Relaxed surfaces of RbNiVO4 (R-3)

Miller indices refer to the conventional cell with roughly a = 5.0 Å, c = 29.9 Å. A slab's termination, or an adsorbate's site, needn't be the most stable one. Unless it was free, the lattice is the bulk crystal's, which may come from another functional.

A (0001) slab (4 Ni, 16 O, 4 Rb and 4 V atoms), relaxed in r2SCAN+U:
28
Lattice="5.0567 0 0 -2.5284 4.3793 0 0 0 32.9639" pbc="T T F"
Rb 0 0 7.983
O 0 2.92 8.15
V 0 2.92 9.828
O -0.806 1.476 10.365
O 1.653 2.944 10.365
O -0.847 4.339 10.365
Ni 2.528 1.46 11.5
Ni 0 0 11.574
O 0.843 1.505 12.704
O -1.647 2.897 12.704
O 0.804 4.357 12.704
V 0 2.92 13.249
O 0 2.92 14.936
Rb 2.528 1.46 15.125
Rb 0 2.92 17.839
O 2.528 1.46 18.028
V 2.528 1.46 19.714
O 1.725 0.022 20.259
O 4.175 1.483 20.259
O 1.685 2.875 20.259
Ni 0 0 21.39
Ni 0 2.92 21.464
O 3.376 0.04 22.598
O 0.875 1.436 22.598
O 3.334 2.903 22.598
V 2.528 1.46 23.136
O 2.528 1.46 24.815
Rb 0 0 24.981
